Relaxed structures: amorphous Hf79La13Y8 oxide

A learned potential made each cell by melting and quenching, and DFT then relaxed it at 0 K.

A cell of the glass, with its volume free (Hf27La5O66Y3), relaxed in r2SCAN+rVV10:
101
Lattice="10.9234 0 0 0 10.9234 0 0 0 10.9234" pbc="T T T"
O 10.066 7.764 0.014
Hf 10.118 9.886 0.075
O 10.856 2.879 0.221
O 2.763 3.55 0.283
O 4.687 5.765 0.502
Hf 2.587 10.326 0.607
Hf 5.981 2.31 0.773
Hf 0.929 7.181 0.849
O 6.076 8.461 0.771
O 9.43 0.795 1.01
O 0.576 5.186 1.212
O 7.726 3.159 1.27
Hf 4.386 7.635 1.389
O 0.876 9.257 1.387
O 6.252 0.459 1.571
La 8.165 7.363 1.749
O 2.589 0.899 1.789
Hf 3.513 4.534 1.811
O 3.72 9.401 2.012
O 9.221 9.415 1.97
Y 0.649 1.793 2.084
O 4.976 3.281 2.138
O 2.632 6.595 2.267
O 10.708 7.041 2.597
Hf 8.308 0.237 2.656
O 1.915 3.628 2.808
O 6.898 5.469 2.78
O 10.048 3.294 2.995
Hf 8.053 3.86 3.209
Hf 0.31 5.078 3.315
O 4.883 7.255 3.321
O 7.04 9.723 3.343
Y 10.861 9.004 3.599
O 10.079 0.358 3.67
O 7.724 1.923 3.83
La 4.577 10.512 3.788
O 3.837 4.841 3.982
O 9.268 5.357 4.101
O 1.775 1.285 4.363
Hf 5.691 5.636 4.413
Hf 3.025 7.164 4.393
O 2.403 9.089 4.444
O 4.686 1.93 4.522
Hf 2.888 3.012 4.609
O 1.266 6.335 4.741
O 9.126 8.131 4.694
O 0.889 3.805 5.053
O 6.832 4.016 5.085
Hf 7.382 9.117 5.2
La 10.08 2.255 5.324
O 6.945 6.942 5.336
Hf 6.374 1.965 5.621
O 5.421 9.024 5.566
O 7.262 0.14 5.713
O 0.223 9.46 5.833
Hf 1.802 10.782 5.767
Hf 8.909 6.438 5.87
O 4.368 6.555 5.887
O 3.704 10.922 6.13
O 3.152 3.499 6.51
O 9.591 4.561 6.594
O 0.489 1.141 6.774
O 8.099 2.267 6.834
La 1.164 5.038 6.997
Hf 5.627 7.688 7.1
O 7.629 8.664 7.249
O 10.188 7.089 7.322
O 5.352 1.648 7.396
O 1.978 7.258 7.502
Hf 7.892 4.091 7.627
O 7.687 6.139 7.612
Hf 0.544 8.648 7.564
O 5.894 4.31 7.931
O 1.88 10.261 7.924
O 4.069 8.649 8.011
La 8.06 0.087 8.064
Hf 4.129 10.764 8.113
Hf 4.17 3.202 8.25
O 0.808 3.29 8.635
Hf 0.943 1.239 8.723
O 3.02 1.562 8.747
O 6.015 10.206 8.685
O 3.117 4.938 8.802
O 5.247 6.725 8.929
O 10.215 9.417 8.89
O 9.801 1.269 9.136
Hf 3.177 6.983 9.074
Y 8.682 7.595 9.077
O 8.169 3.936 9.549
Hf 6.109 5.243 9.93
O 1.248 6.285 9.904
O 7.199 1.243 10.229
O 5.259 3.341 10.161
O 8.135 9.558 10.287
Hf 1.218 4.275 10.368
O 4.212 10.654 10.354
O 0.919 0.115 10.487
Hf 8.996 2.362 10.592
O 7.602 6.353 10.621
Hf 6.236 10.228 10.713
O 2.867 8.045 10.833

A cell of the glass, with its volume free (Hf27La5O66Y3), relaxed in r2SCAN+rVV10:
101
Lattice="11.0429 0 0 0 11.0429 0 0 0 11.0429" pbc="T T T"
Hf 7.405 0.568 0.017
O 5.071 5.322 0.068
O 1.069 0.984 0.171
Hf 0.873 3.297 0.27
O 9.529 0.368 0.429
Hf 3.475 0.815 0.364
O 3.001 2.819 0.492
O 5.229 8.233 0.494
O 7.49 9.718 0.644
O 5.394 0.684 0.838
Hf 6.802 4.529 0.758
Hf 3.899 6.86 0.913
O 7.656 6.514 1.05
O 2.891 10.124 1.019
O 2.077 7.586 1.638
O 10.442 2.611 1.658
O 7.566 1.392 1.869
O 10.139 6.446 1.928
Hf 11.031 0.606 1.96
O 5.447 3.427 2
O 1.514 4.194 1.96
O 0.134 9.683 2.047
O 8.145 4.349 2.303
Hf 3.443 3.6 2.39
O 3.748 5.581 2.499
La 6.48 8.958 2.581
Hf 5.72 1.402 2.838
O 3.629 1.562 2.795
Hf 8.797 2.602 2.927
Y 1.041 6.114 2.893
O 4.302 8.02 2.995
Hf 8.425 6.296 3.147
O 6.45 6.555 3.278
La 2.616 9.485 3.319
O 1.381 0.64 3.468
O 9.697 0.729 3.633
O 8.542 8.274 3.613
O 5.511 10.676 3.62
O 7.011 2.383 4.119
Hf 4.721 6.425 4.142
Y 10.236 9.409 4.081
O 0.891 8.052 4.191
O 2.937 3.602 4.414
O 9.561 3.248 4.663
Hf 2.533 1.691 4.787
O 10.998 5.767 4.871
O 2.798 6.043 4.949
O 8.258 5.689 5.047
O 5.304 4.636 5.292
O 4.61 1.782 5.539
Hf 9.959 1.472 5.648
O 0.846 2.26 5.798
Hf 6.385 2.797 5.939
Hf 1.302 6.973 5.949
O 5.019 7.424 5.911
O 10.711 10.648 5.93
Hf 9.722 4.811 6.101
O 2.493 8.748 6.079
O 2.592 0.217 6.22
O 8 1.149 6.311
Hf 3.532 4.649 6.353
O 7.612 4.014 7.034
La 6.768 6.256 7.01
O 0.132 8.234 6.985
O 9.962 2.948 7.206
O 5.146 10.219 7.192
O 2.968 2.896 7.255
O 0.657 5.024 7.308
Hf 1.19 10.053 7.259
Hf 4.084 0.88 7.428
O 9.189 6.311 7.485
O 2.72 6.489 7.548
Hf 4.004 8.363 7.474
O 8.088 9.212 7.464
Hf 7.104 10.927 7.672
O 5.925 1.794 7.776
Hf 0.907 2.894 7.833
O 4.912 4.793 7.795
O 0.917 0.904 8.23
Hf 9.607 8.148 8.249
O 5.569 7.746 8.637
O 2.6 9.399 8.636
Y 8.392 3.15 8.912
O 10.753 9.824 9
O 8.491 0.876 9.119
Hf 1.354 5.848 9.192
O 3.74 1.099 9.443
O 1.935 3.905 9.445
O 6.416 10.473 9.542
O 10.61 2.699 9.647
La 4.482 3.485 9.57
Hf 10.484 0.657 9.745
O 10.942 7.245 9.68
O 8.421 7.708 9.865
Hf 6.617 8.571 10.192
O 8.372 4.787 10.338
O 2.691 6.808 10.306
O 6.755 2.818 10.512
O 0.12 5.083 10.771
La 1.333 8.897 10.887
Hf 9.453 6.295 11.037

A cell of the glass, with its volume free (Hf27La5O66Y3), relaxed in r2SCAN+rVV10:
101
Lattice="10.9334 0 0 0 10.9334 0 0 0 10.9334" pbc="T T T"
O 1.699 1.232 0.06
O 1.867 7.867 0.138
Hf 10.748 7.704 0.486
O 5.05 5.244 0.95
O 0.249 9.726 0.949
Hf 2.324 9.806 0.866
La 7.054 6.88 1.088
Hf 9.044 3.104 1.178
O 7.551 10.759 1.191
O 3.807 0.272 1.291
O 9.952 1.153 1.298
O 4.031 8.715 1.257
Hf 5.606 10.122 1.377
O 0.095 3.407 1.836
O 8.366 5.001 1.817
O 9.26 8.164 1.899
Hf 0.997 1.573 1.962
La 3.139 6.694 1.991
Hf 9.293 10.278 2.003
Y 4.761 3.186 2.082
O 0.668 6.977 2.318
O 7.688 2.766 2.619
O 6.396 8.665 2.572
O 2.856 2.216 2.749
O 5.586 0.943 2.835
O 1.921 10.635 2.93
O 3.462 4.67 3.121
O 6.192 6.088 3.493
O 8.266 0.117 3.612
Hf 3.745 0.454 3.674
Hf 7.739 4.615 3.744
Hf 10.252 7.483 3.726
O 0.483 1.702 3.91
O 10.4 9.61 3.941
La 1.146 3.956 3.958
O 5.788 3.592 4.111
O 9.736 5.441 4.079
Hf 7.054 1.645 4.222
O 4.402 9.456 4.286
O 3.288 6.8 4.428
Hf 6.404 7.98 4.398
O 8.399 8.04 4.437
Hf 4.517 5.179 4.829
O 8.371 3.072 5.043
Hf 1.004 10.931 5.044
O 1.69 8.956 5.293
Hf 8.799 10 5.343
O 2.742 0.997 5.362
O 5.255 1.206 5.363
O 7.699 5.637 5.599
O 10.822 7.039 5.686
O 6.826 9.462 5.724
O 10.18 0.55 5.83
O 2.957 3.877 5.78
Hf 3.505 8.356 5.767
O 5.297 6.919 5.93
O 10.818 3.702 5.976
O 7.76 0.827 6.066
Hf 9.687 5.402 6.197
Hf 4.315 2.513 6.616
Hf 9.39 2.159 6.703
O 5.251 4.358 6.684
Hf 6.051 10.881 6.911
O 9.515 9.093 7.017
Hf 0.557 8.443 7.097
O 4.422 9.716 7.092
O 1.019 10.353 7.23
Hf 6.638 5.797 7.307
Y 1.488 3.572 7.61
O 8.58 3.951 7.629
O 2.471 7.581 7.569
O 8.715 6.393 7.815
O 5.893 1.913 7.928
O 0.297 5.463 7.936
O 0.026 2.127 8.084
O 3.193 2.035 8.226
O 6.361 7.368 8.407
O 6.91 10.062 8.471
O 8.544 1.341 8.581
Y 8.34 8.377 8.768
Hf 7.431 2.983 9.034
O 2.637 4.693 9.128
O 6.277 4.706 9.135
O 0.174 8.051 9.086
La 0.172 0.166 9.278
Hf 1.885 6.607 9.32
La 4.707 8.763 9.274
Hf 9.772 5.461 9.361
O 2.738 10.21 9.852
Hf 4.48 4.776 10.03
O 3.837 6.688 10.007
Hf 7.517 0.177 10.117
Hf 3.602 1.174 10.114
O 9.169 9.971 10.146
O 9.068 3.848 10.218
O 5.382 0.18 10.319
O 8.96 6.957 10.462
O 0.398 5.834 10.588
O 7.401 2.151 10.849
O 4.228 2.939 10.848
O 6.501 8.827 10.826

A cell of the glass, with its volume free (Hf28La3O65Y3), relaxed in r2SCAN+rVV10:
99
Lattice="10.8296 0 0 0 10.8296 0 0 0 10.8296" pbc="T T T"
O 9.681 0.404 0.106
O 2.078 7.29 0.101
O 1.273 3.485 0.194
Hf 4.827 6.089 0.327
Hf 0.576 8.565 0.329
O 9.34 7.999 0.372
O 3.682 2.61 0.602
La 1.77 1.084 0.749
O 6.827 1.869 0.732
O 6.043 7.633 0.661
O 4.537 10.289 0.94
Hf 1.562 5.507 1.043
O 7.097 9.97 0.981
O 5.726 4.371 1.066
Hf 8.832 1.654 1.438
Hf 9.19 4.938 1.4
Hf 7.747 8.151 1.616
O 1.027 9.97 1.672
Hf 5.836 0.417 2.044
O 3.531 5.717 2.006
O 0.697 7.205 2.186
Hf 4.28 3.596 2.294
O 10.606 1.871 2.361
O 8.374 3.482 2.493
O 8.334 6.345 2.468
O 0.2 4.741 2.562
O 4.928 1.908 3.084
O 6.067 7.424 3.122
O 7.828 1.036 3.221
O 2.44 3.146 3.183
O 8.533 9.032 3.278
La 0.154 9.893 3.67
Hf 0.565 3.061 3.86
O 5.005 4.58 3.95
Hf 4.207 6.665 3.852
O 5.814 10.34 3.921
Hf 0.55 6.509 4.104
Hf 7.801 2.845 4.326
O 3.57 8.434 4.272
O 1.109 1.039 4.449
Hf 7.473 6.821 4.371
O 2.489 5.872 4.677
Hf 7.724 10.311 4.67
O 7.55 4.799 4.846
O 9.458 6.681 4.802
La 3.428 1.692 5.044
O 0.756 8.243 5.038
O 9.535 2.725 5.217
O 0.301 4.768 5.21
O 9.554 0.008 5.381
O 5.456 6.594 5.554
O 7.382 8.484 5.591
O 6.331 2.531 5.673
Y 4.912 9.218 5.684
Hf 5.612 4.427 5.892
O 1.385 2.801 5.992
Hf 0.019 1.299 6.347
O 3.823 3.606 6.312
Hf 2.084 4.771 6.445
Y 9.258 5.208 6.418
O 6.951 10.752 6.564
O 4.169 0.324 6.768
O 1.216 10.714 6.996
O 1.147 6.395 7.235
Y 0.312 8.545 7.159
O 6.887 5.251 7.291
O 9.129 7.359 7.447
O 3.735 5.874 7.596
O 5.663 8.572 7.612
Hf 7.722 8.933 7.615
O 2.564 8.612 7.882
Hf 5.837 0.943 8.025
O 9.447 10.029 8.009
Hf 5.58 6.604 8.086
O 10.284 1.981 8.256
O 1.663 4.111 8.421
Hf 2.659 10.573 8.438
O 9.642 4.905 8.497
O 7.5 2.124 8.744
Hf 2.385 6.887 8.856
O 5.108 2.669 8.96
O 7.076 10.405 9.141
Hf 8.905 0.71 9.167
O 2.292 1.609 9.233
O 7.327 7.643 9.181
O 4.566 10.67 9.196
O 0.232 7.687 9.257
Hf 10.811 3.631 9.467
Hf 9.199 6.692 9.459
Hf 3.286 3.3 9.577
O 5.621 5.157 9.568
O 4.402 7.547 9.653
O 1.532 10.014 10.006
Hf 6.813 3.536 10.207
O 3.064 5.235 10.326
Hf 5.618 9.311 10.318
O 7.996 5.329 10.634
O 9.147 3.085 10.8
O 10.629 5.52 10.78

A cell of the glass, with its volume free (Hf27La5O66Y3), relaxed in r2SCAN+rVV10:
101
Lattice="10.9065 0 0 0 10.9065 0 0 0 10.9065" pbc="T T T"
Hf 0.021 10.657 0.083
O 1.547 9.242 0.181
O 8.913 0.136 0.368
Y 4.415 1.163 0.387
O 0.042 6.378 0.644
Hf 7.67 1.728 0.784
Hf 9.289 5.171 0.782
Hf 8.207 9.024 0.796
O 5.47 7.32 0.939
Hf 1.028 2.633 1.322
O 4.611 4.637 1.292
O 8.285 6.973 1.394
Hf 1.562 7.562 1.44
O 10.008 3.289 1.518
O 5.963 1.97 1.767
O 3.023 2.357 1.842
Hf 6.401 5.655 1.808
O 6.722 10.032 1.815
O 0.698 0.698 1.876
Hf 4.872 9.094 1.888
O 7.662 4.034 2.031
O 4.383 0.055 2.339
O 9.258 9.085 2.545
O 3.049 8.429 2.577
O 8.307 1.434 2.717
O 2.519 5.96 2.721
Hf 3.455 4.035 3.022
O 9.866 5.279 3.091
O 0.349 7.372 3.111
O 1.338 3.695 3.197
Hf 9.111 7.235 3.337
Hf 6.306 0.702 3.447
Hf 9.005 3.342 3.363
O 7.238 6.339 3.54
O 5.012 5.335 3.641
La 2.565 0.44 3.729
O 5.301 8.437 3.732
Hf 0.871 5.63 4.045
Hf 3.86 7.088 4.068
La 9.697 10.675 4.109
O 1.044 9.758 4.402
O 3.545 2.755 4.617
O 7.389 10.404 4.622
O 9.608 2.021 4.819
O 6.715 2.251 4.843
O 4.791 0.459 4.894
O 8.298 4.367 5.092
O 2.679 5.216 5.152
Hf 6.475 5.555 5.338
O 8.967 7.377 5.289
O 1.197 1.461 5.467
O 0.118 4.363 5.592
O 2.998 8.064 5.57
O 0.496 6.8 5.756
Hf 1.861 3.301 5.862
O 5.155 6.964 5.859
Hf 1.172 8.675 6.049
La 5.678 9.443 6.069
Hf 5.029 2.167 6.178
Hf 8.342 2.608 6.206
O 5.407 4.247 6.391
Hf 9.588 5.767 6.423
O 10.354 9.872 6.468
O 7.515 6.046 7.027
Hf 0.44 0.564 7.167
O 3.266 2.613 7.192
O 2.106 10.303 7.168
Y 3.489 6.529 7.292
O 5.245 0.554 7.514
O 6.763 2.456 7.483
O 9.1 3.956 7.544
O 7.394 9.925 7.648
O 9.238 1.281 7.673
O 0.774 2.582 7.842
O 10.009 6.622 8.143
O 1.657 7.898 8.204
O 4.232 8.581 8.275
La 9.237 8.761 8.348
Hf 6.956 0.731 8.509
O 2.468 4.925 8.523
La 6.823 4.571 8.698
O 0.387 10.494 9.001
Hf 2.505 2.654 9.062
Hf 9.925 2.798 9.067
Hf 2.531 9.595 9.123
O 4.922 6.086 9.198
Y 0.779 6.112 9.468
O 2.802 0.759 9.678
O 4.356 3.146 9.795
O 8.1 2.552 9.869
O 10.086 4.556 9.945
Hf 5.34 8.002 9.883
O 7.219 8.513 9.942
O 6.356 0.702 10.385
O 0.266 1.822 10.415
Hf 3.686 5.001 10.478
O 9.885 8.876 10.597
O 4.257 9.494 10.746
O 1.941 3.844 10.773
O 7.361 5.253 10.818
O 2.627 6.697 10.818
